Relaxed surfaces of BaSr4O5 (C2/m)

Miller indices refer to the conventional cell with roughly a = 12.2 Å, b = 3.7 Å, c = 9.1 Å, beta = 119.6°. A slab's termination, or an adsorbate's site, needn't be the most stable one. Unless it was free, the lattice is the bulk crystal's, which may come from another functional.

A (31-2) slab (4 Ba, 20 O and 16 Sr atoms), relaxed in r2SCAN+rVV10:
40
Lattice="8.247 0 0 0.0053 8.2591 0 0 0 23.8021" pbc="T T F"
Ba 5.811 7.455 7.81
Sr 0.853 5.772 8.031
O 3.252 6.594 8.02
O 0.08 0.057 8.11
Sr 2.456 0.869 8.059
O 4.94 1.718 8.122
Sr 7.45 2.52 8.088
O 1.662 3.313 8.128
Sr 4.129 4.094 8.06
O 6.609 4.895 8.108
O 0.763 5.768 10.467
Sr 8.242 0.031 10.586
O 2.469 0.909 10.566
Sr 4.981 1.672 10.61
O 7.441 2.499 10.579
Sr 1.663 3.297 10.61
O 4.154 4.069 10.571
Sr 6.612 4.967 10.585
Ba 3.34 6.628 10.605
O 5.874 7.471 10.563
O 0.012 0.093 13.231
Sr 2.503 0.865 13.193
O 4.972 1.663 13.223
Sr 7.433 2.49 13.192
O 1.698 3.253 13.237
Sr 4.171 4.131 13.216
O 6.545 4.95 13.239
Ba 0.832 5.793 13.197
Sr 5.806 7.455 13.217
O 3.409 6.653 13.335
Sr 0.038 0.068 15.742
O 2.504 0.85 15.674
Sr 4.964 1.642 15.714
O 7.473 2.444 15.68
Sr 1.71 3.293 15.743
O 4.086 4.105 15.692
O 5.81 7.527 15.694
O 0.92 5.828 15.782
Sr 3.319 6.649 15.771
Ba 6.608 4.967 15.992

A (101) slab (4 Ba, 20 O and 16 Sr atoms), relaxed in r2SCAN+rVV10:
40
Lattice="3.6826 0 0 0 18.4813 0 0 0 23.7645" pbc="T T F"
Ba 1.841 1.891 7.874
Sr 1.841 9.247 8.027
Sr 1.841 12.898 7.981
O 0 14.754 8.015
Sr 1.841 16.627 8.005
O 0 3.843 8.12
Sr 1.841 5.621 8.076
O 0 7.429 8.12
O 0 11.095 8.074
O 0 18.392 8.068
O 1.841 1.909 10.533
O 1.841 9.227 10.477
Sr 0 11.087 10.546
O 1.841 12.819 10.512
O 1.841 16.766 10.53
Sr 0 0.049 10.565
Sr 0 3.736 10.603
O 1.841 5.577 10.582
Sr 0 7.39 10.587
Ba 0 14.789 10.592
O 0 0.014 13.182
Sr 1.841 1.855 13.161
O 0 3.682 13.231
Sr 1.841 5.542 13.199
O 0 7.306 13.235
Ba 1.841 9.283 13.172
Sr 1.841 12.985 13.219
Sr 1.841 16.682 13.178
O 0 11.254 13.253
O 0 14.845 13.287
O 1.841 1.748 15.645
O 1.841 16.643 15.645
O 1.841 5.68 15.697
O 1.841 9.318 15.749
O 1.841 12.977 15.69
Sr 0 14.825 15.738
Sr 0 18.451 15.689
Sr 0 7.445 15.76
Sr 0 11.174 15.783
Ba 0 3.699 15.89

A (201) slab (6 Ba, 30 O and 24 Sr atoms), relaxed in r2SCAN+rVV10:
60
Lattice="7.3652 0 0 1.8413 13.2028 0 0 0 26.7641" pbc="T T F"
Ba 1.841 12.709 7.768
O 3.487 11.098 8.409
O 7.561 11.098 8.409
Sr 5.524 9.673 8.61
Sr 1.841 9.341 8.754
O 3.7 7.642 9.082
O 7.347 7.643 9.08
Sr 1.837 5.856 9.419
Sr 5.525 5.925 9.393
O 3.676 4.134 9.84
O 7.37 4.13 9.846
O 7.365 0.533 10.156
Sr 1.873 2.357 10.163
Sr 5.493 2.376 10.157
O 3.683 0.628 10.626
Sr 3.72 11.97 10.746
Sr 7.327 11.974 10.745
O 5.524 10.235 11.064
O 1.841 10.197 11.253
Ba 3.706 8.302 11.577
Ba 7.342 8.3 11.578
O 1.842 6.335 11.891
O 5.523 6.32 11.923
Sr 3.684 4.647 12.274
Sr 7.364 4.632 12.278
O 1.827 2.776 12.555
O 5.539 2.778 12.553
Sr 3.684 0.982 13.027
Sr 7.365 0.981 13.034
O 3.659 12.434 13.381
O 7.389 12.434 13.383
Sr 1.842 10.684 13.73
Sr 5.523 10.683 13.737
O 3.668 8.887 14.211
O 7.38 8.889 14.209
Sr 1.843 7.032 14.486
Sr 5.523 7.018 14.49
O 3.684 5.345 14.842
O 7.364 5.33 14.873
Ba 1.864 3.365 15.186
Ba 5.501 3.363 15.187
O 7.365 1.468 15.511
O 3.682 1.43 15.7
Sr 3.721 12.894 16.019
Sr 7.327 12.898 16.019
O 5.523 11.037 16.138
Sr 3.714 9.289 16.607
Sr 7.333 9.308 16.601
O 1.841 11.132 16.608
O 1.836 7.535 16.918
O 5.53 7.531 16.925
Sr 7.369 5.809 17.345
Sr 3.681 5.74 17.371
O 1.86 4.022 17.684
O 5.507 4.022 17.682
Sr 7.365 2.324 18.011
Sr 3.682 1.992 18.154
O 1.646 0.567 18.355
O 5.72 0.567 18.355
Ba 1.842 12.158 18.996

A (001) slab (4 Ba, 20 O and 16 Sr atoms), relaxed in r2SCAN+rVV10:
40
Lattice="6.3945 0 0 2.1208 7.0533 0 0 0 31.5592" pbc="T T F"
Ba 2.558 6.968 7.952
O 2.299 1.045 8.916
O 3.424 4.956 8.906
Sr 4.14 2.647 9.498
Sr 5.427 6.029 9.725
O 5.453 0.321 10.097
O 6.309 3.819 10.461
Sr 1.045 1.661 11.016
Sr 2.122 5.087 11.04
O 3.213 2.876 11.793
O 4.311 6.394 11.907
Sr 4.265 0.664 12.598
Sr 5.312 4.146 12.647
O 7.48 5.474 13.32
O 6.399 1.895 13.366
Sr 3.205 6.732 14.149
Sr 2.133 3.201 14.171
O 3.132 0.998 14.878
O 4.153 4.507 14.977
Ba 5.34 2.229 15.804
Ba 6.402 5.776 15.756
O 1.195 3.499 16.583
O 2.216 7.008 16.681
Sr 2.143 1.273 17.411
Sr 3.215 4.805 17.388
O 4.263 2.532 18.239
O 5.344 6.111 18.193
Sr 6.431 3.86 18.912
Sr 5.356 0.288 18.961
O 1.037 1.612 19.652
O 2.135 5.13 19.766
Sr 3.226 2.919 20.519
Sr 4.303 6.345 20.543
O 5.433 4.186 21.098
O 4.169 0.632 21.463
Sr 6.316 1.977 21.834
Sr 7.602 5.359 22.061
O 3.049 6.961 22.643
O 1.924 3.049 22.653
Ba 2.79 1.038 23.608

A (31-2) slab (6 Ba, 30 O and 24 Sr atoms), relaxed in r2SCAN+rVV10 with the first 20 atoms held:
60
Lattice="8.247 0 0 0.0053 8.2591 0 0 0 29.0197" pbc="T T F"
O 6.544 4.938 13.118
O 0.021 0.088 13.224
Sr 2.507 0.878 13.223
O 4.973 1.671 13.205
Sr 7.44 2.465 13.188
O 1.679 3.255 13.187
Sr 4.152 4.122 13.198
Ba 0.852 5.801 13.205
Sr 5.8 7.48 13.213
O 3.408 6.664 13.293
O 4.078 4.118 15.726
Sr 0.04 0.058 15.832
O 2.507 0.852 15.814
Sr 4.973 1.646 15.796
O 7.459 2.435 15.796
Sr 1.685 3.302 15.807
Ba 6.633 4.982 15.814
Sr 3.333 6.661 15.821
O 5.807 7.528 15.833
O 0.941 5.845 15.902
Ba 5.813 7.454 7.807
Sr 4.126 4.092 8.048
Sr 0.853 5.771 8.032
O 3.252 6.595 8
O 0.082 0.052 8.108
Sr 2.455 0.868 8.057
O 4.937 1.715 8.114
Sr 7.448 2.518 8.083
O 1.658 3.31 8.116
O 6.611 4.894 8.087
O 0.77 5.77 10.488
Sr 0.002 0.028 10.588
O 2.47 0.907 10.583
Sr 4.977 1.675 10.604
O 7.44 2.488 10.582
Sr 1.658 3.294 10.602
O 4.144 4.066 10.563
Sr 6.612 4.964 10.577
Ba 3.347 6.631 10.591
O 5.877 7.482 10.587
O 0.04 0.036 18.437
Sr 2.503 0.848 18.416
O 5.01 1.616 18.437
Sr 7.478 2.495 18.432
O 1.609 3.301 18.433
Ba 4.138 4.152 18.428
Sr 0.874 5.818 18.442
Sr 5.827 7.488 18.418
O 6.715 5.013 18.532
O 3.341 6.716 18.457
Sr 0.032 0.006 20.937
O 2.543 0.808 20.906
O 7.398 2.471 20.911
O 0.874 5.888 20.933
O 5.827 7.472 20.904
Sr 5.025 1.655 20.963
O 4.234 4.187 21.02
Sr 6.632 5.011 20.988
Sr 3.359 6.69 20.971
Ba 1.673 3.328 21.213

A (101) slab (6 Ba, 30 O and 24 Sr atoms), relaxed in r2SCAN+rVV10 with the first 20 atoms held:
60
Lattice="3.6826 0 0 0 18.4813 0 0 0 28.9862" pbc="T T F"
O 0 3.696 13.122
O 0 0.026 13.188
Sr 1.841 1.848 13.16
Sr 1.841 5.56 13.161
O 0 7.294 13.178
Ba 1.841 9.266 13.188
O 0 11.239 13.198
Sr 1.841 12.973 13.214
Sr 1.841 16.684 13.216
O 0 14.837 13.254
O 1.841 16.638 15.733
Sr 0 0.021 15.772
O 1.841 1.755 15.789
Ba 0 3.727 15.799
O 1.841 5.7 15.808
Sr 0 7.434 15.825
Sr 0 11.145 15.826
O 1.841 12.968 15.799
Sr 0 14.79 15.771
O 1.841 9.298 15.864
Ba 1.841 1.885 7.869
Sr 1.841 9.255 8.03
Sr 1.841 12.902 7.988
O 0 14.756 8.009
Sr 1.841 16.626 8.009
O 0 3.841 8.088
Sr 1.841 5.623 8.054
O 0 7.438 8.102
O 0 11.099 8.075
O 0 18.387 8.069
O 1.841 1.898 10.545
O 1.841 9.227 10.501
O 1.841 12.822 10.534
Sr 0 0.045 10.573
Sr 0 3.733 10.58
O 1.841 5.582 10.567
Sr 0 7.392 10.569
Sr 0 11.09 10.555
Ba 0 14.798 10.593
O 1.841 16.77 10.554
Sr 1.841 1.904 18.432
Sr 1.841 5.602 18.417
O 0 7.411 18.42
Sr 1.841 9.26 18.406
O 0 11.095 18.441
Sr 1.841 12.948 18.414
O 0 14.705 18.432
Ba 1.841 16.677 18.393
O 0 0.171 18.452
O 0 3.767 18.485
O 1.841 1.895 20.911
O 1.841 5.556 20.884
Sr 0 7.37 20.932
O 1.841 9.153 20.899
O 1.841 13.088 20.917
Sr 0 0.091 20.998
Sr 0 3.738 20.957
Sr 0 14.849 20.977
O 1.841 16.719 20.977
Ba 0 11.109 21.117
